Relaxed structures: amorphous Zn49Sn29Al12Ga10 oxide

A learned potential made each cell by melting and quenching, and DFT then relaxed it at 0 K.

A cell of the glass, with its volume free (Al5Ga5O60Sn12Zn21), relaxed in r2SCAN+rVV10:
103
Lattice="10.6493 0 0 0 10.6493 0 0 0 10.6493" pbc="T T T"
O 9.334 3.562 0.033
Al 4.715 3.516 0.07
Zn 0.507 8.07 0.132
O 8.118 1.032 0.158
O 1.694 6.473 0.172
O 9.633 6.546 0.244
Sn 0.162 4.929 0.44
Sn 3.671 6.251 0.435
Zn 3.55 9.618 0.504
O 4.708 7.995 0.67
Ga 1.858 2.125 0.848
O 3.795 2.139 0.785
O 7.235 8.352 0.896
O 10.249 9.566 1.016
Sn 7.753 2.948 1.068
O 5.237 10.444 1.146
O 1.747 3.908 1.19
Zn 8.421 10.031 1.238
O 4.886 4.782 1.275
Zn 8.163 6.723 1.446
O 2.179 8.829 1.714
Al 4.892 1.307 1.926
O 7.593 4.942 2.021
O 6.223 2.38 2.232
Ga 5.967 8.965 2.232
O 1.244 1.148 2.292
O 10.406 5.102 2.472
O 3.391 6.313 2.503
Sn 0.695 9.875 2.644
O 8.851 2.581 2.786
Zn 1.704 5.065 2.932
Sn 5.775 5.218 3.026
O 7.393 10.136 2.959
O 6.3 7.156 3.2
O 4.085 1.185 3.463
Sn 2.942 8.002 3.545
Zn 2.343 1.979 3.615
Zn 7.632 1.39 3.716
Sn 8.997 4.396 3.721
O 4.71 9.225 3.662
O 10.001 8.803 3.771
O 1.395 6.716 4.125
O 2.01 9.681 4.159
O 2.051 3.811 4.417
O 4.563 4.575 4.43
O 7.06 4.354 4.577
Zn 8.36 9.517 4.627
O 8.876 6.186 4.704
Sn 4.895 0.202 5.031
Zn 5.589 7.747 4.97
O 8.879 0.665 5.242
O 6.349 1.645 5.184
Zn 2.91 5.554 5.216
Sn 10.456 7.334 5.203
O 1.603 1.405 5.314
O 3.739 7.296 5.267
Zn 10.409 1.711 5.446
O 9.725 3.538 5.398
Ga 5.545 3.37 5.488
O 6.436 9.52 5.706
Al 2.372 2.946 5.939
O 4.032 2.306 6.01
Zn 1.844 10.231 6.047
Zn 7.535 5.64 6.15
O 8.902 8.372 6.361
O 0.861 8.58 6.44
O 0.356 5.963 6.678
O 6.14 6.973 6.746
O 3.805 10.35 6.656
Zn 7.894 1.174 6.845
O 3.138 4.692 7.03
O 5.934 4.288 7.147
O 1.138 3.082 7.179
Sn 10.142 4.211 7.297
Sn 7.162 8.71 7.447
Ga 10.133 9.385 7.64
O 0.616 0.222 7.684
Zn 4.493 1.489 7.752
O 8.486 5.211 7.849
Sn 4.706 5.803 7.837
Zn 1.455 7.143 7.808
O 8.969 2.553 7.954
O 6.336 1.488 8.052
O 8.4 10.237 8.111
O 3.317 7.242 8.227
Zn 3.862 9.088 8.182
Zn 7.219 3.469 8.445
Ga 2.263 3.82 8.567
O 2.945 2.019 8.705
Al 1.763 0.694 8.914
O 10.635 8.046 8.872
O 5.728 9.315 8.939
Zn 9.191 6.668 8.967
O 0.622 4.596 9.113
O 7.601 7.664 9.062
Zn 6.855 0.331 9.499
O 2.711 9.986 9.487
Zn 9.638 1.834 9.648
O 3.655 4.499 9.664
O 5.396 6.328 9.655
Al 6.159 7.908 10.102
O 0.81 1.478 10.157
O 6.378 3.257 10.206

A cell of the glass, with its volume free (Al5Ga3O56Sn12Zn20), relaxed in r2SCAN+rVV10:
96
Lattice="10.5982 0 0 0 10.5982 0 0 0 10.5982" pbc="T T T"
O 2.137 0.347 0.066
Al 5.334 3.786 0.061
O 1.069 4.505 0.157
O 3.62 3.532 0.274
Sn 7.093 6.048 0.294
O 5.187 7.278 0.282
O 2.43 7.841 0.507
O 10.149 6.961 0.715
O 10.263 9.594 1.051
Ga 0.738 0.512 1.177
O 9.935 1.669 1.186
Zn 8.729 3.307 1.327
O 6.383 4.406 1.318
Sn 8.419 0.263 1.529
Zn 2.309 4.322 1.569
Zn 0.818 8.149 1.728
O 6.613 9.935 1.718
O 4.084 1.26 1.845
O 7.48 1.971 1.919
Sn 3.706 7.302 1.881
O 7.511 6.787 2.118
O 3.957 5.4 2.34
Zn 9.356 6.208 2.425
Zn 5.794 1.751 2.633
O 9.476 4.347 2.786
Zn 6.664 8.404 2.756
O 1.443 0.275 2.914
Al 2.856 1.305 3.122
O 2.012 2.889 3.101
Zn 5.917 5.048 3.053
O 2.16 7.93 3.148
O 1.488 5.287 3.288
O 4.859 8.039 3.283
O 8.967 10.153 3.376
O 5.132 3.343 3.71
O 10.158 7.414 3.737
Zn 3.313 4.344 3.935
Sn 0.288 3.764 4.024
Zn 10.586 0.427 4.184
O 3.737 1.055 4.614
Sn 1.394 6.811 4.616
O 6.243 6.018 4.672
Sn 8.9 8.61 4.712
O 6.878 8.8 4.75
O 10.197 2.142 4.933
O 6.711 1.451 4.984
Sn 5.107 7.611 5.26
O 3.48 6.345 5.43
Sn 5.064 2.526 5.54
O 0.569 5.11 5.609
Zn 8.355 2.211 5.725
O 8.6 4.169 5.667
O 3.278 3.568 5.779
O 9.956 9.927 5.759
Zn 6.328 10.356 5.859
O 4.44 9.304 5.993
Al 3.531 0.169 6.136
Ga 7.269 5.431 6.078
O 8.496 7.135 6.074
O 1.1 7.761 6.296
O 1.889 0.414 6.679
O 5.714 4.198 6.691
Ga 3.932 5.003 6.7
O 4.773 1.144 6.996
Sn 9.93 4.748 7.161
O 5.84 7.101 7.265
Sn 0.546 9.47 7.329
O 7.16 9.862 7.573
O 7.705 2.066 7.729
Al 1.254 1.686 7.847
O 0.476 3.263 7.798
Sn 7.737 7.915 7.786
O 8.074 5.398 7.859
Zn 1.723 6.885 8.016
Zn 6.981 3.739 8.331
O 3.22 5.587 8.306
O 9.604 8.534 8.31
O 0.005 0.55 8.378
Zn 6.044 0.815 8.475
O 1.976 8.706 8.484
Zn 8.714 0.625 8.578
O 0.153 5.886 8.607
O 2.683 2.183 8.765
Zn 4.808 6.618 9.005
Zn 2.135 4.004 9.23
O 5.913 4.998 9.481
O 4.673 10.29 9.721
O 7.518 7.702 9.79
O 5.639 2.243 9.851
Zn 2.966 9.28 9.956
Zn 9.425 8.601 10.222
O 8.043 10.371 10.171
Al 10.351 5.531 10.31
Sn 3.765 1.477 10.389
Zn 6.223 9.333 10.514
O 8.728 4.803 10.563

A cell of the glass, with its volume free (Al5Ga5O59Sn12Zn20), relaxed in r2SCAN+rVV10:
101
Lattice="10.7432 0 0 0 10.7432 0 0 0 10.7432" pbc="T T T"
O 2.151 0.317 0.003
Sn 0.195 0.965 0.315
O 8.764 1.465 0.435
O 7.677 4.517 0.477
O 3.388 8.64 0.884
Ga 1.168 4.051 1.03
Sn 9.128 5.895 1.013
Zn 9.06 9.186 0.989
Zn 3.767 10.567 1.182
Zn 1.352 8.667 1.274
O 10.653 10.097 1.481
O 5.881 6.795 1.677
O 5.961 0.308 1.817
O 5.16 3.277 1.759
O 10.708 5.06 1.936
Zn 7.342 3.603 2.117
O 9.112 7.596 2.091
Ga 4.349 7.715 2.134
O 0.226 1.931 2.215
O 2.38 3.625 2.382
O 3.293 6.285 2.599
O 3.414 0.916 2.727
Zn 4.091 4.558 2.86
O 8.263 5.194 2.899
Zn 9.887 0.448 3.062
O 1.149 8.173 3.085
Sn 5.276 1.676 3.16
O 8.449 9.953 3.241
Sn 1.866 1.97 3.413
Zn 6.696 6.232 3.421
O 4.656 8.942 3.444
O 7.169 2.292 3.455
Zn 6.507 9.75 3.458
Al 8.779 8.27 3.725
Zn 9.9 4.936 3.884
Sn 2.069 6.753 4.103
O 5.69 4.778 4.176
O 0.731 0.347 4.322
O 7.176 7.828 4.35
O 4.097 2.608 4.706
O 5.473 0.267 4.76
O 0.535 5.768 4.848
Zn 0.756 9.17 4.786
Zn 7.392 3.419 4.999
Al 4.108 9.522 5.049
O 9.821 8.208 5.115
O 1.417 2.691 5.247
O 3.088 5.359 5.207
O 2.566 8.368 5.307
O 9.144 3.942 5.405
O 3.142 0.233 5.748
Sn 4.67 4.349 5.882
Al 4.633 1.327 5.969
Zn 1.503 4.516 5.972
Sn 1.223 0.935 6.265
O 6.037 2.834 6.296
Zn 6.475 7.381 6.254
O 4.998 8.645 6.33
Al 9.479 7.754 6.779
O 10.031 1.664 6.896
O 0.305 10.004 6.903
O 5.485 5.782 7.011
O 8.186 6.579 6.994
Ga 9.69 3.485 7.079
Zn 3.297 8.113 7.131
O 8.47 9.029 7.597
O 4.742 1.22 7.709
O 3.506 4.149 7.689
O 0.601 4.291 7.706
O 0.167 7.411 7.739
Sn 9.286 0.072 7.87
O 1.915 1.584 8.054
Zn 6.474 2.241 8.085
O 8.333 3.691 8.323
Ga 4.4 5.74 8.518
O 2.853 6.779 8.471
O 2.876 9.506 8.514
O 7.598 0.756 8.627
Zn 8.503 5.651 8.636
Zn 0.934 9.225 8.784
Sn 2.034 3.398 8.931
Zn 7.289 8.381 9.043
Sn 3.437 0.636 9.101
Sn 0.95 6.359 9.236
O 5.497 7.391 9.331
O 10.414 10.6 9.463
Zn 4.072 8.581 9.808
O 10.047 5.44 9.949
O 3.53 2.534 10.038
O 6.302 2.392 10.116
Zn 8.44 3.045 10.129
O 5.055 4.927 10.096
O 7.928 6.82 10.19
O 4.931 10.53 10.19
O 2.044 4.959 10.293
O 0.604 2.833 10.388
O 0.76 7.974 10.353
Sn 6.882 0.519 10.677
Al 4.939 3.293 10.738
Ga 6.248 6.229 10.714
O 7.568 9.432 10.655

A cell of the glass, with its volume free (Al5Ga3O56Sn12Zn20), relaxed in r2SCAN+rVV10:
96
Lattice="10.5584 0 0 0 10.5584 0 0 0 10.5584" pbc="T T T"
O 3.293 5.884 0.044
O 8.811 7.999 0.327
Zn 8.39 2.472 0.353
O 9.987 5.308 0.516
O 6.497 2.887 0.553
Zn 8.157 9.672 1.026
O 4.07 1.466 1.105
O 1.235 7.885 1.105
O 0.898 0.802 1.43
O 1.821 3.91 1.427
Zn 10.1 7.075 1.419
Zn 2.395 2.033 1.744
Zn 6.567 4.807 1.721
Ga 3.275 5.217 1.724
Al 5.802 7.871 1.698
Al 5.3 2.482 1.784
Zn 0.768 9.44 2.03
O 9.16 2.65 2.09
O 4.71 4.126 2.113
Sn 10.503 4.154 2.097
O 6.506 9.454 2.08
O 4.166 7.429 2.174
O 6.917 6.665 2.359
O 9.431 10.14 2.51
O 9.883 5.813 3.017
O 6.016 1.754 3.22
Sn 10.095 1.316 3.3
Zn 5.371 10.442 3.39
O 7.402 4.276 3.521
O 2.689 5.529 3.522
O 2.939 2.058 3.662
O 1.254 8.404 3.689
O 0.425 3.148 3.821
Sn 3.106 7.633 3.823
Zn 8.005 9.616 3.79
Sn 8.071 6.193 3.937
O 3.596 9.79 3.933
O 8.974 7.997 4.099
O 8.614 1.183 4.682
Sn 7.118 2.614 4.687
Sn 2.95 3.793 4.65
O 0.618 0.45 4.795
O 6.482 9.74 4.828
Sn 2.588 0.529 5.039
O 4.516 7.379 5.19
Sn 0.091 7.79 5.217
Zn 10.298 4.164 5.338
O 4.784 4.004 5.41
O 7.06 6.335 5.641
O 9.735 6.016 5.7
O 8.442 3.619 5.947
O 1.962 7.263 5.914
O 1.565 4.222 6.023
O 6.114 1.569 6.166
Zn 5.306 5.707 6.184
O 3.088 2.024 6.295
Zn 9.694 0.193 6.393
Al 6.432 10.332 6.424
O 10.194 8.92 6.733
O 2.57 9.871 6.714
Sn 3.725 8.118 6.88
Zn 4.862 2.768 6.987
Sn 8.213 5.583 7.107
Zn 1.894 5.753 7.199
O 5.354 9.226 7.32
O 7.913 10.509 7.395
Zn 1.703 2.49 7.556
Zn 9.074 2.706 7.571
O 3.896 6.191 7.578
O 10.546 1.469 7.752
O 6.518 4.792 7.812
O 9.679 4.516 8.016
O 8.345 7.133 8.374
Al 2.137 9.991 8.435
O 2.049 4.046 8.647
Zn 10.049 8.106 8.563
O 0.909 6.605 8.78
O 7.679 2.55 8.879
O 4.811 3.22 8.903
O 3.23 8.677 8.927
Ga 7.411 0.711 8.975
O 2.325 1.049 9.147
Zn 3.815 4.901 9.093
O 0.595 9.635 9.241
Zn 5.23 9.071 9.301
Al 6.495 3.821 9.37
O 5.732 0.342 9.524
Sn 0.407 4.719 9.497
Zn 4.196 1.526 9.765
Sn 0.259 0.942 9.923
Ga 7.562 6.91 10.044
Zn 2.241 7.438 10.142
O 10.358 2.85 10.221
O 8.766 0.502 10.302
O 7.095 5.178 10.4
O 5.965 7.791 10.476

A cell of the glass, with its volume free (Al5Ga5O59Sn12Zn20), relaxed in r2SCAN+rVV10:
101
Lattice="10.6769 0 0 0 10.6769 0 0 0 10.6769" pbc="T T T"
Sn 3.54 3.643 0.01
O 8.34 3.62 0.044
O 8.779 6.489 0.122
Zn 3.26 8.565 0.206
Zn 3.641 0.583 0.326
O 9.711 1.466 0.383
O 2.031 10.204 0.36
Zn 6.14 9.855 0.748
O 6.498 1.068 0.847
O 2.652 5.172 0.973
O 0.61 7.001 1.144
Sn 0.232 10.613 1.125
O 9.282 9.376 1.234
O 10.573 4.144 1.534
O 6.656 5.663 1.46
O 4.575 3.307 1.768
Sn 9.691 6.006 1.838
O 3.363 7.997 1.979
O 4.122 0.304 2.168
O 0.959 1.552 2.16
Zn 5.511 1.697 2.438
Ga 5.376 4.876 2.428
O 6.36 9.083 2.492
Zn 1.554 8.008 2.634
Zn 2.346 5.226 2.923
Zn 2.407 0.488 3.034
Zn 4.497 9.066 3.03
Sn 8.175 9.001 3.13
O 0.94 9.782 3.114
Sn 10.64 2.917 3.264
O 9.213 7.358 3.273
O 8.632 2.536 3.648
O 9.448 4.9 3.635
O 4.142 5.69 3.568
O 9.057 10.631 3.798
O 1.629 3.763 3.982
O 6.362 4.371 3.993
O 1.226 6.595 3.965
O 6.292 1.206 4.126
Al 8.034 4.061 4.279
Al 7.979 1.13 4.533
O 2.854 0.83 4.926
Zn 10.173 6.276 4.861
O 4.437 9.12 4.937
Zn 0.091 10.578 4.855
O 0.401 1.82 4.958
O 3.902 3.117 5.117
O 7.462 8.998 5.15
Al 2.138 2.504 5.246
Zn 4.8 1.395 5.292
Sn 4.782 4.875 5.295
Zn 2.064 6.747 5.652
Al 5.853 8.526 5.731
O 5.949 6.734 5.758
Zn 2.865 9.846 5.847
O 8.206 4.184 6.024
O 8.228 1.282 6.287
O 9.056 6.718 6.363
Zn 8.846 8.712 6.539
O 3.345 5.621 6.55
O 2.002 8.354 6.587
O 0.624 5.481 6.739
O 10.399 9.872 6.745
O 2.038 2.794 7.032
Sn 7.268 5.905 7.01
O 5.713 4.462 7.07
O 5.111 1.165 7.196
Ga 8.508 2.896 7.305
O 5.69 9.172 7.399
Zn 6.893 0.407 7.486
Ga 2.016 4.545 7.474
Ga 10.046 5.935 8.034
O 2.382 10.546 7.997
Zn 9.803 0.476 8.11
O 7.942 8.193 8.182
Zn 5.307 2.841 8.261
Sn 1.189 8.91 8.325
Zn 4.298 10.421 8.253
O 9.943 2.43 8.43
Zn 4.484 5.651 8.363
O 7.176 2.449 8.526
O 8.363 5.1 8.477
Zn 2.156 1.688 8.616
O 6.069 6.607 8.791
O 10.421 7.559 8.793
Al 6.264 8.413 8.939
O 8.035 0.026 9.075
O 2.894 4.857 9.077
O 0.303 5.043 9.491
O 2.344 7.602 9.473
O 10.55 9.931 9.597
O 4.027 1.908 9.656
O 5.384 4.262 9.845
O 4.792 9.445 9.888
Sn 8.983 8.531 9.977
Sn 7.842 1.676 10.271
O 1.667 2.626 10.254
Sn 10.448 3.281 10.349
Sn 7.156 5.262 10.269
Ga 1.586 6.143 10.412
O 7.069 8.483 10.514

A cell of the glass, with its volume free (Al4Ga4O56Sn12Zn20), relaxed in r2SCAN+rVV10:
96
Lattice="10.5195 0 0 0 10.5195 0 0 0 10.5195" pbc="T T T"
O 5.015 6.237 0.001
Al 4.63 10.066 0.245
O 0.052 10.458 0.471
O 6.745 3.639 0.556
O 0.078 7.419 0.584
O 7.561 6.298 0.709
Zn 3.504 7.406 0.654
O 5.791 8.784 0.703
Zn 1.91 0.642 0.786
O 9.748 4.766 1.052
Sn 2.807 3.638 1.154
Zn 5.758 5.169 1.458
O 1.947 5.41 1.539
O 3.59 0.136 1.592
O 1.569 2.287 1.828
Zn 9.046 6.884 1.759
O 6.177 0.829 1.943
Zn 7.063 9.565 2.014
Zn 7.044 2.467 2.094
Zn 10.481 3.316 2.08
Zn 9.686 0.095 2.224
O 4.401 3.887 2.283
O 9 1.928 2.45
O 3.276 7.781 2.54
O 8.772 8.922 2.604
O 5.884 6.225 3.069
Ga 4.787 0.38 3.16
Zn 1.885 6.43 3.173
Zn 1.889 9.285 3.209
Ga 4.91 7.747 3.453
O 5.787 9.327 3.534
O 0.513 0.114 3.595
O 8.723 6.397 3.636
O 7.434 3.576 3.775
O 0.743 7.809 3.79
O 10.233 3.829 4.028
Al 8.926 2.682 4.074
Ga 9.463 8.032 4.116
Zn 4.042 3.746 4.192
O 3.273 10.098 4.325
O 4.663 1.757 4.449
Sn 7.098 5.445 4.431
O 2.466 5.366 4.645
O 2.239 2.91 4.784
Al 10.43 0.178 5.228
O 4.664 7.422 5.263
O 9.228 1.52 5.378
O 5.449 4.528 5.446
Sn 2.974 1.248 5.464
Sn 0.954 4.307 5.503
O 9.554 9.164 5.628
Zn 3.389 8.831 5.75
O 7.463 6.691 5.979
Zn 3.475 6.073 6.133
O 1.337 0.302 6.226
O 10.429 5.936 6.158
O 8.11 4.02 6.636
Ga 6.19 3.395 6.711
Zn 5.916 7.623 6.742
Zn 0.469 7.889 6.707
O 2.306 7.581 6.764
O 6.792 1.663 7.09
O 0.416 3.104 7.124
O 3.438 1.826 7.33
Sn 8.843 2.204 7.326
Sn 8.797 5.946 7.333
Zn 8.387 9.426 7.348
O 2.892 4.639 7.474
O 3.81 9.647 7.454
Zn 5.47 0.166 7.853
Zn 2.126 0.051 8.044
O 4.511 6.988 7.964
O 9.429 7.844 7.972
O 6.625 8.922 7.991
O 9.426 0.415 8.065
Sn 2.118 2.988 8.355
O 5.692 3.95 8.372
Al 2.988 8.085 8.449
O 1.244 8.911 8.631
O 7.286 6.011 8.717
Sn 4.243 5.263 8.922
O 9.808 5.349 8.988
O 8.782 2.768 9.318
O 1.583 1.324 9.39
O 2.476 6.51 9.533
O 5.246 0.746 9.667
Zn 10.107 1.413 9.765
Zn 5.645 2.553 9.79
Sn 10.139 8.834 9.753
O 3.808 3.469 9.948
Sn 6.769 7.664 9.862
O 1.332 3.818 10.024
O 3.504 8.947 9.973
Sn 8.259 4.631 10.159
O 8.26 8.968 10.288
Sn 0.77 5.689 10.362
